Relaxed structures: I-42d ZnSnAs2(100) on Cmc21 Cs2Se3(010)

2 cells of ZnSnAs2(100) on 2 of Cs2Se3(010), with [001] along [10-1]; the film is strained by −1.3% and −3.9% in the plane and +2.7% along its normal. The learned potential PET-MAD placed the film on the substrate, for up to three pairs of terminations. DFT then relaxed up to 6 Å on each side of the interface, with the rest of the substrate held and the rest of the film rigid, and the same atoms of each slab alone.

The interface (64 As, 32 Cs, 48 Se, 32 Sn and 32 Zn atoms), relaxed in r2SCAN+rVV10:
208
Lattice="7.9551 8.1684 0 -7.9551 8.1684 0 0 0 60.48" pbc="T T F"
Cs -0.004 8.022 6.799
Cs -0.004 16.19 6.799
Cs -3.983 10.664 6.879
Cs 3.972 10.664 6.879
Se -2.091 5.358 7.737
Se 2.09 5.371 7.729
Se -2.091 13.526 7.737
Se 2.09 13.539 7.729
Se -3.974 6.748 8.173
Se 3.981 6.748 8.173
Se -0.006 2.671 9.075
Se -0.006 10.84 9.075
Se -6.059 9.469 9.568
Se -1.907 9.47 9.563
Se 1.896 9.469 9.568
Se 6.048 9.47 9.563
Cs 0.003 6.379 10.48
Cs 0.003 14.548 10.48
Cs -3.98 4.153 10.684
Cs 3.975 4.153 10.684
Cs -3.978 8.195 12.404
Cs 3.978 8.195 12.404
Cs 0 2.303 12.65
Cs 0 10.471 12.65
Se -1.877 5.374 13.461
Se 1.877 5.374 13.461
Se -1.877 13.543 13.461
Se 1.877 13.543 13.461
Se 0 6.747 13.986
Se 0 14.915 13.986
Se -3.978 10.831 14.851
Se 3.978 10.831 14.851
Se -5.854 9.459 15.376
Se -2.101 9.459 15.376
Se 2.101 9.459 15.376
Se 5.854 9.459 15.376
Cs -3.978 6.387 16.186
Cs 3.978 6.387 16.186
Cs 0 4.11 16.432
Cs 0 12.279 16.432
Cs 0 0.026 18.147
Cs 0 8.195 18.147
Cs -3.978 10.471 18.393
Cs 3.978 10.471 18.393
Se -2.101 5.374 19.204
Se 2.101 5.374 19.204
Se -2.101 13.543 19.204
Se 2.101 13.543 19.204
Se -3.978 6.747 19.729
Se 3.978 6.747 19.729
Se 0 2.663 20.594
Se 0 10.831 20.594
Se -6.078 9.459 21.119
Se -1.877 9.459 21.119
Se 1.877 9.459 21.119
Se 6.078 9.459 21.119
Cs 0 6.387 21.93
Cs 0 14.555 21.93
Cs -3.978 4.11 22.175
Cs 3.978 4.11 22.175
Cs -3.989 8.21 23.874
Cs 3.988 8.216 23.927
Cs -0.095 2.274 24.177
Cs -0.055 10.448 24.151
Se 1.927 13.546 24.835
Se 1.951 5.338 24.856
Se -1.828 5.45 24.969
Se -1.845 13.598 24.953
Se 0.126 6.741 25.442
Se 0.079 14.928 25.419
Se -3.894 10.746 26.507
Se 4.016 10.759 26.484
Se -5.768 9.374 26.786
Se 2.131 9.382 26.785
Se -2.032 9.366 27.202
Se 5.865 9.393 27.188
Cs 0.118 12.33 27.735
Cs 0.136 4.103 27.787
Cs -3.997 6.185 27.767
Cs 3.956 6.287 27.79
Zn 5.865 9.429 29.694
Sn -2.077 9.587 29.867
As -2.083 3.522 30.596
As 5.941 7.217 30.619
As 1.976 8.023 30.605
As -2.11 11.971 30.611
As -1.898 7.162 30.663
As -5.983 7.799 30.673
As 1.883 11.331 30.654
Zn 1.877 13.634 30.722
As 2.058 3.197 30.771
Sn 1.959 5.671 31.257
Zn 4.059 7.6 32.127
Zn -0.103 11.593 32.138
Zn -0.005 7.64 32.205
Sn -0.118 3.253 32.281
Sn -3.943 7.46 32.313
Zn -3.855 11.499 32.298
Sn 3.895 11.501 32.279
Sn -0.106 15.671 32.296
As 3.975 5.454 33.6
As -0.017 9.594 33.625
As -0.08 5.527 33.664
As 0.093 13.482 33.736
As 4.086 9.383 33.778
As -4.067 9.604 33.777
As -3.975 5.392 33.894
As -0.017 1.312 33.961
Zn -1.988 5.428 35.276
Sn 1.986 5.43 35.279
Zn -5.966 9.512 35.276
Sn -1.991 9.514 35.279
Sn 1.991 9.523 35.28
Zn 5.963 9.525 35.277
Sn -1.987 13.607 35.28
Zn 1.986 13.609 35.277
As -1.99 3.392 36.628
As -5.967 7.477 36.628
As 2.088 3.282 36.755
As -1.889 7.366 36.755
As 5.865 7.586 36.755
As 1.888 11.67 36.755
As 1.988 7.476 36.888
As -1.989 11.56 36.888
Sn 0.002 3.397 38.283
Sn -3.976 7.481 38.283
Zn -0.003 7.483 38.281
Zn 3.978 7.47 38.28
Zn -3.981 11.567 38.281
Zn 0.001 11.554 38.28
Sn 3.975 11.556 38.283
Sn -0.002 15.64 38.283
As 3.977 5.434 39.631
As -0.001 9.519 39.631
As -0.101 5.544 39.758
As 4.077 9.408 39.758
As -4.079 9.628 39.758
As 0.1 13.492 39.758
As -0.001 1.349 39.892
As -3.978 5.434 39.892
Zn -1.988 5.428 41.283
Sn 1.986 5.43 41.286
Zn -5.966 9.512 41.283
Sn -1.991 9.514 41.286
Sn 1.991 9.523 41.287
Zn 5.963 9.525 41.284
Sn -1.987 13.607 41.287
Zn 1.986 13.609 41.284
As -1.99 3.392 42.635
As -5.967 7.477 42.635
As 2.088 3.282 42.761
As -1.889 7.366 42.761
As 5.865 7.586 42.762
As 1.888 11.67 42.762
As 1.988 7.476 42.895
As -1.989 11.56 42.895
Sn 0.002 3.397 44.29
Sn -3.976 7.481 44.29
Zn -0.003 7.483 44.287
Zn 3.978 7.47 44.287
Zn -3.981 11.567 44.287
Zn 0.001 11.554 44.287
Sn 3.975 11.556 44.29
Sn -0.002 15.64 44.29
As 3.977 5.434 45.638
As -0.001 9.519 45.638
As -0.101 5.544 45.765
As 4.077 9.408 45.765
As -4.079 9.628 45.765
As 0.1 13.492 45.765
As -0.001 1.349 45.899
As -3.978 5.434 45.899
Zn -1.988 5.428 47.29
Sn 1.986 5.43 47.293
Zn -5.966 9.512 47.29
Sn -1.991 9.514 47.293
Sn 1.991 9.523 47.294
Zn 5.963 9.525 47.291
Sn -1.987 13.607 47.294
Zn 1.986 13.609 47.291
As -1.992 3.387 48.637
As -5.97 7.472 48.637
As 5.814 7.625 48.703
As 1.836 11.709 48.703
As 2.126 3.286 48.806
As -1.852 7.371 48.806
As 1.985 7.441 48.891
As -1.993 11.525 48.891
Sn 3.911 11.604 50.227
Sn -0.067 15.688 50.227
Sn 0.002 3.454 50.333
Zn 3.989 7.353 50.27
Sn -3.976 7.538 50.333
Zn 0.012 11.437 50.27
Zn 0.048 7.283 50.38
Zn -3.929 11.367 50.38
As 4.724 5.404 51.581
As 3.262 9.409 51.591
As 0.746 9.488 51.581
As -0.716 13.494 51.591
As -0.333 1.331 51.938
As -4.311 5.416 51.938
As 0.322 5.456 51.983
As -3.656 9.54 51.983
Zn -1.98 5.444 52.135
Zn -5.958 9.528 52.135
Sn 5.938 6.293 53.692
Sn 1.96 10.377 53.692

The strained slab of I-42d ZnSnAs2(100) alone (64 As, 32 Sn and 32 Zn atoms), relaxed in r2SCAN+rVV10:
128
Lattice="7.9551 8.1684 0 -7.9551 8.1684 0 0 0 38.4" pbc="T T F"
Sn 0.451 5.353 6.982
Sn -3.527 9.437 6.982
Zn 6.006 9.549 8.249
Zn 2.029 13.633 8.249
As 5.931 7.24 8.394
As 1.953 11.324 8.394
As -1.904 3.717 8.497
As -5.881 7.801 8.497
As 2.147 4.14 8.7
As 2.012 6.638 8.67
As -1.831 8.225 8.7
As -1.966 10.723 8.67
Zn 4.15 7.43 10.07
Zn 0.173 11.514 10.07
Sn 3.914 11.595 10.103
Sn -0.063 15.679 10.103
Sn 0.076 3.468 10.229
Zn 0.226 7.44 10.168
Sn -3.902 7.552 10.229
Zn -3.752 11.524 10.168
As 4.015 5.424 11.486
As 0.037 9.508 11.486
As 4.075 9.4 11.57
As 0.098 13.484 11.57
As -0.136 5.587 11.692
As -4.113 9.671 11.692
As 0.007 1.361 11.763
As -3.97 5.446 11.763
Zn -1.987 5.428 13.15
Sn 1.988 5.43 13.153
Zn -5.964 9.512 13.15
Sn -1.99 9.514 13.153
Sn 1.992 9.523 13.154
Zn 5.965 9.525 13.151
Sn -1.985 13.607 13.154
Zn 1.988 13.61 13.151
As -1.988 3.393 14.502
As -5.966 7.477 14.502
As 2.09 3.282 14.629
As -1.888 7.366 14.629
As 5.867 7.586 14.629
As 1.889 11.671 14.629
As 1.99 7.476 14.762
As -1.988 11.56 14.762
Sn 0.004 3.397 16.157
Sn -3.974 7.481 16.157
Zn -0.001 7.483 16.155
Zn 3.98 7.47 16.154
Zn -3.979 11.567 16.155
Zn 0.002 11.554 16.154
Sn 3.977 11.556 16.157
Sn -0.001 15.641 16.157
As 3.978 5.435 17.506
As 0.001 9.519 17.506
As -0.099 5.544 17.632
As 4.079 9.409 17.632
As -4.077 9.629 17.632
As 0.101 13.493 17.632
As 0.001 1.35 17.766
As -3.976 5.434 17.766
Zn -1.987 5.428 19.157
Sn 1.988 5.43 19.16
Zn -5.964 9.512 19.157
Sn -1.99 9.514 19.16
Sn 1.992 9.523 19.161
Zn 5.965 9.525 19.158
Sn -1.985 13.607 19.161
Zn 1.988 13.61 19.158
As -1.988 3.393 20.509
As -5.966 7.477 20.509
As 2.09 3.282 20.636
As -1.888 7.366 20.636
As 5.867 7.586 20.636
As 1.889 11.671 20.636
As 1.99 7.476 20.769
As -1.988 11.56 20.769
Sn 0.004 3.397 22.164
Sn -3.974 7.481 22.164
Zn -0.001 7.483 22.162
Zn 3.98 7.47 22.161
Zn -3.979 11.567 22.162
Zn 0.002 11.554 22.161
Sn 3.977 11.556 22.164
Sn -0.001 15.641 22.164
As 3.978 5.435 23.512
As 0.001 9.519 23.512
As -0.099 5.544 23.639
As 4.079 9.409 23.639
As -4.077 9.629 23.639
As 0.101 13.493 23.639
As 0.001 1.35 23.773
As -3.976 5.434 23.773
Zn -1.987 5.428 25.164
Sn 1.988 5.43 25.167
Zn -5.964 9.512 25.164
Sn -1.99 9.514 25.167
Sn 1.992 9.523 25.168
Zn 5.965 9.525 25.165
Sn -1.985 13.607 25.168
Zn 1.988 13.61 25.165
As -1.991 3.388 26.511
As -5.968 7.472 26.511
As 5.816 7.625 26.577
As 1.838 11.709 26.577
As 2.127 3.287 26.68
As -1.85 7.371 26.68
As 1.986 7.441 26.765
As -1.991 11.525 26.765
Zn 3.991 7.353 28.144
Zn 0.013 11.437 28.144
Sn 3.912 11.604 28.101
Sn -0.065 15.689 28.101
Sn 0.004 3.455 28.207
Sn -3.974 7.539 28.207
Zn 0.05 7.283 28.254
Zn -3.928 11.367 28.254
As 4.726 5.404 29.455
As 3.263 9.41 29.465
As 0.748 9.488 29.455
As -0.714 13.494 29.465
As -0.331 1.332 29.812
As -4.309 5.416 29.812
As 0.324 5.457 29.857
As -3.654 9.541 29.857
Zn -1.978 5.444 30.009
Zn -5.956 9.528 30.009
Sn 5.94 6.293 31.566
Sn 1.962 10.377 31.566

The interface (64 As, 32 Cs, 48 Se, 32 Sn and 32 Zn atoms), relaxed in r2SCAN+rVV10:
208
Lattice="7.9551 8.1684 0 -7.9551 8.1684 0 0 0 61.44" pbc="T T F"
Cs -0.004 8.022 6.898
Cs -0.004 16.19 6.898
Cs -3.983 10.664 6.979
Cs 3.972 10.664 6.979
Se -2.091 5.358 7.836
Se 2.09 5.371 7.829
Se -2.091 13.526 7.836
Se 2.09 13.539 7.829
Se -3.974 6.748 8.273
Se 3.981 6.748 8.273
Se -0.006 2.671 9.175
Se -0.006 10.84 9.175
Se -6.059 9.469 9.667
Se -1.907 9.47 9.663
Se 1.896 9.469 9.667
Se 6.048 9.47 9.663
Cs 0.003 6.379 10.58
Cs 0.003 14.548 10.58
Cs -3.98 4.153 10.783
Cs 3.975 4.153 10.783
Cs -3.978 8.195 12.504
Cs 3.978 8.195 12.504
Cs 0 2.303 12.75
Cs 0 10.471 12.75
Se -1.877 5.374 13.56
Se 1.877 5.374 13.56
Se -1.877 13.543 13.56
Se 1.877 13.543 13.56
Se 0 6.747 14.086
Se 0 14.915 14.086
Se -3.978 10.831 14.95
Se 3.978 10.831 14.95
Se -5.854 9.459 15.476
Se -2.101 9.459 15.476
Se 2.101 9.459 15.476
Se 5.854 9.459 15.476
Cs -3.978 6.387 16.286
Cs 3.978 6.387 16.286
Cs 0 4.11 16.532
Cs 0 12.279 16.532
Cs 0 0.026 18.247
Cs 0 8.195 18.247
Cs -3.978 10.471 18.493
Cs 3.978 10.471 18.493
Se -2.101 5.374 19.303
Se 2.101 5.374 19.303
Se -2.101 13.543 19.303
Se 2.101 13.543 19.303
Se -3.978 6.747 19.829
Se 3.978 6.747 19.829
Se 0 2.663 20.693
Se 0 10.831 20.693
Se -6.078 9.459 21.219
Se -1.877 9.459 21.219
Se 1.877 9.459 21.219
Se 6.078 9.459 21.219
Cs 0 6.387 22.029
Cs 0 14.555 22.029
Cs -3.978 4.11 22.275
Cs 3.978 4.11 22.275
Cs -3.96 8.155 23.968
Cs 3.979 8.305 24.047
Cs -0.037 2.298 24.209
Cs -0.012 10.466 24.262
Se 1.907 5.439 24.977
Se -1.867 5.387 25.086
Se 1.896 13.525 25.141
Se -1.888 13.58 25.069
Se 0.016 6.768 25.578
Se 0.016 14.932 25.574
Se -4.08 10.774 26.428
Se 3.953 10.872 26.576
Se -5.869 9.28 26.854
Se 5.845 9.516 27.04
Se -2.166 9.542 27.067
Se 2.054 9.537 27.079
Cs 3.937 6.64 27.699
Cs 0.22 3.926 27.766
Cs -3.848 6.486 27.854
Cs -0.064 12.243 27.969
As -0.809 8.523 30.283
As -4.898 10.052 30.264
As 3.17 4.374 30.371
As -0.918 6.043 30.41
Sn 0.884 1.327 31.837
Sn -3.096 5.41 31.92
Sn -2.84 9.239 31.892
Sn 1.152 5.165 31.963
Zn 0.726 9.171 32.043
Zn 4.693 5.068 32.123
Zn 6.162 9.37 32.26
Zn 2.166 13.464 32.36
As 5.329 7.228 33.132
As 1.359 11.3 33.141
As -2.503 3.235 33.331
As -6.49 7.359 33.333
As 1.302 7.315 33.435
As -2.673 11.349 33.437
As 1.263 3.178 33.641
As -2.709 7.306 33.65
Zn -0.648 7.259 34.903
Sn 3.386 7.278 34.919
Zn -4.628 11.34 34.899
Sn 3.366 11.312 34.879
Sn -0.59 11.36 34.921
Sn -0.622 15.399 34.877
Zn -0.706 3.211 34.966
Zn -4.683 7.299 34.965
As -0.658 5.225 36.263
As -4.635 9.309 36.263
As -0.758 1.25 36.39
As 3.42 5.115 36.389
As -4.736 5.335 36.39
As -0.558 9.199 36.389
As 3.32 9.308 36.523
As -0.658 13.393 36.523
Sn -2.648 5.221 37.918
Sn 1.334 5.229 37.918
Sn -6.626 9.305 37.918
Sn -2.644 9.313 37.918
Zn 1.329 9.316 37.916
Zn 5.31 9.303 37.915
Zn -2.649 13.4 37.916
Zn 1.332 13.387 37.915
As 5.309 7.267 39.266
As 1.331 11.351 39.266
As -2.546 3.072 39.393
As -6.524 7.157 39.393
As 1.231 7.377 39.393
As -2.747 11.461 39.393
As 1.331 3.182 39.527
As -2.646 7.266 39.527
Zn -0.66 3.189 40.919
Zn -4.637 7.274 40.919
Zn -0.656 7.261 40.918
Sn 3.318 7.263 40.921
Zn -4.634 11.345 40.918
Sn -0.659 11.347 40.921
Sn 3.323 11.356 40.922
Sn -0.655 15.44 40.922
As -0.658 5.225 42.27
As -4.635 9.309 42.27
As -0.758 1.25 42.397
As 3.42 5.115 42.396
As -4.736 5.335 42.397
As -0.558 9.199 42.396
As 3.32 9.308 42.53
As -0.658 13.393 42.53
Sn -2.648 5.221 43.925
Sn 1.334 5.229 43.925
Sn -6.626 9.305 43.925
Sn -2.644 9.313 43.925
Zn 1.329 9.316 43.922
Zn 5.31 9.303 43.922
Zn -2.649 13.4 43.922
Zn 1.332 13.387 43.922
As 5.309 7.267 45.273
As 1.331 11.351 45.273
As -2.546 3.072 45.4
As -6.524 7.157 45.4
As 1.231 7.377 45.4
As -2.747 11.461 45.4
As 1.331 3.182 45.534
As -2.646 7.266 45.534
Zn -0.66 3.189 46.926
Zn -4.637 7.274 46.926
Zn -0.656 7.261 46.925
Sn 3.318 7.263 46.928
Zn -4.634 11.345 46.925
Sn -0.659 11.347 46.928
Sn 3.323 11.356 46.929
Sn -0.655 15.44 46.929
As -0.658 5.225 48.277
As -4.635 9.309 48.277
As -0.758 1.25 48.404
As 3.42 5.115 48.403
As -4.736 5.335 48.404
As -0.558 9.199 48.403
As 3.32 9.308 48.537
As -0.658 13.393 48.537
Sn -2.633 5.284 49.939
Zn 1.35 9.292 49.875
Zn 5.311 9.325 49.93
Sn -6.611 9.368 49.939
Zn -2.628 13.376 49.875
Zn 1.334 13.409 49.93
Sn 1.293 5.26 49.974
Sn -2.685 9.344 49.974
As 5.341 7.217 51.142
As 1.363 11.301 51.142
As -2.607 3.14 51.372
As -6.585 7.225 51.372
As 1.394 7.425 51.442
As -2.583 11.509 51.442
As 1.291 3.21 51.676
As -2.687 7.294 51.676
Zn 3.388 4.139 52.52
Zn -0.59 8.223 52.52
Zn -0.809 2.504 52.797
Zn -4.787 6.589 52.797
Sn 3.504 6.836 52.933
Sn -0.474 10.921 52.933
Sn 3.26 11.128 52.918
Sn -0.718 15.212 52.918
As 4.041 9.019 54.48
As 6.54 9.078 54.502
As 0.064 13.103 54.48
As 2.562 13.162 54.502

The strained slab of I-42d ZnSnAs2(100) alone (64 As, 32 Sn and 32 Zn atoms), relaxed in r2SCAN+rVV10:
128
Lattice="7.9551 8.1684 0 -7.9551 8.1684 0 0 0 38.4" pbc="T T F"
As 3.147 4.444 7.123
As -0.936 6.036 7.134
As -0.83 8.529 7.122
As -4.913 10.119 7.134
Sn 0.876 1.359 8.688
Sn 1.126 5.19 8.714
Sn -3.102 5.444 8.688
Sn -2.851 9.274 8.714
Zn 4.67 5.092 8.883
Zn 0.693 9.177 8.883
Zn 6.151 9.393 9.138
Zn 2.174 13.477 9.138
As 5.323 7.236 9.949
As 1.346 11.32 9.949
As -2.515 3.281 10.142
As -6.493 7.366 10.142
As 1.291 7.309 10.235
As -2.686 11.393 10.235
As 1.252 3.239 10.445
As -2.725 7.323 10.445
Zn -0.66 7.278 11.699
Sn 3.372 7.296 11.722
Sn 3.352 11.331 11.682
Zn -4.638 11.362 11.699
Sn -0.605 11.38 11.722
Sn -0.626 15.415 11.682
Zn -0.714 3.232 11.77
Zn -4.691 7.317 11.77
As -0.672 5.245 13.067
As -4.65 9.329 13.067
As -0.773 1.27 13.194
As 3.406 5.134 13.193
As -4.75 5.354 13.194
As -0.572 9.218 13.193
As 3.305 9.328 13.327
As -0.672 13.412 13.327
Sn -2.663 5.24 14.722
Sn 1.319 5.249 14.722
Sn -6.64 9.324 14.722
Sn -2.658 9.333 14.722
Zn 1.314 9.335 14.719
Zn 5.295 9.322 14.718
Zn -2.663 13.419 14.719
Zn 1.318 13.406 14.718
As 5.294 7.287 16.07
As 1.316 11.371 16.07
As -2.561 3.092 16.197
As -6.538 7.176 16.197
As 1.216 7.396 16.197
As -2.761 11.48 16.197
As 1.317 3.201 16.33
As -2.661 7.286 16.33
Zn -0.675 3.209 17.723
Zn -4.652 7.293 17.723
Zn -0.671 7.28 17.722
Sn 3.304 7.282 17.725
Zn -4.649 11.364 17.722
Sn -0.674 11.366 17.725
Sn 3.308 11.375 17.725
Sn -0.67 15.459 17.725
As -0.672 5.245 19.074
As -4.65 9.329 19.074
As -0.773 1.27 19.2
As 3.406 5.134 19.2
As -4.75 5.354 19.2
As -0.572 9.218 19.2
As 3.305 9.328 19.334
As -0.672 13.412 19.334
Sn -2.663 5.24 20.728
Sn 1.319 5.249 20.729
Sn -6.64 9.324 20.728
Sn -2.658 9.333 20.729
Zn 1.314 9.335 20.726
Zn 5.295 9.322 20.725
Zn -2.663 13.419 20.726
Zn 1.318 13.406 20.725
As 5.294 7.287 22.077
As 1.316 11.371 22.077
As -2.561 3.092 22.204
As -6.538 7.176 22.204
As 1.216 7.396 22.204
As -2.761 11.48 22.204
As 1.317 3.201 22.337
As -2.661 7.286 22.337
Zn -0.675 3.209 23.73
Zn -4.652 7.293 23.73
Zn -0.671 7.28 23.729
Sn 3.304 7.282 23.732
Zn -4.649 11.364 23.729
Sn -0.674 11.366 23.732
Sn 3.308 11.375 23.732
Sn -0.67 15.459 23.732
As -0.672 5.245 25.08
As -4.65 9.329 25.08
As -0.773 1.27 25.207
As 3.406 5.134 25.207
As -4.75 5.354 25.207
As -0.572 9.218 25.207
As 3.305 9.328 25.341
As -0.672 13.412 25.341
Sn -2.648 5.303 26.742
Zn 1.335 9.311 26.679
Zn 5.297 9.345 26.734
Sn -6.625 9.387 26.742
Zn -2.642 13.395 26.679
Zn 1.319 13.429 26.734
Sn 1.278 5.279 26.777
Sn -2.699 9.364 26.777
As 5.326 7.236 27.946
As 1.349 11.321 27.946
As -2.622 3.16 28.175
As -6.599 7.244 28.175
As 1.38 7.444 28.245
As -2.598 11.528 28.245
As 1.276 3.229 28.48
As -2.701 7.314 28.48
Zn 3.373 4.158 29.324
Zn -0.605 8.242 29.324
Zn -0.824 2.524 29.6
Zn -4.802 6.608 29.6
Sn 3.489 6.856 29.736
Sn -0.488 10.94 29.736
Sn 3.245 11.147 29.722
Sn -0.732 15.232 29.722
As 4.027 9.038 31.283
As 6.525 9.098 31.306
As 0.049 13.122 31.283
As 2.547 13.182 31.306
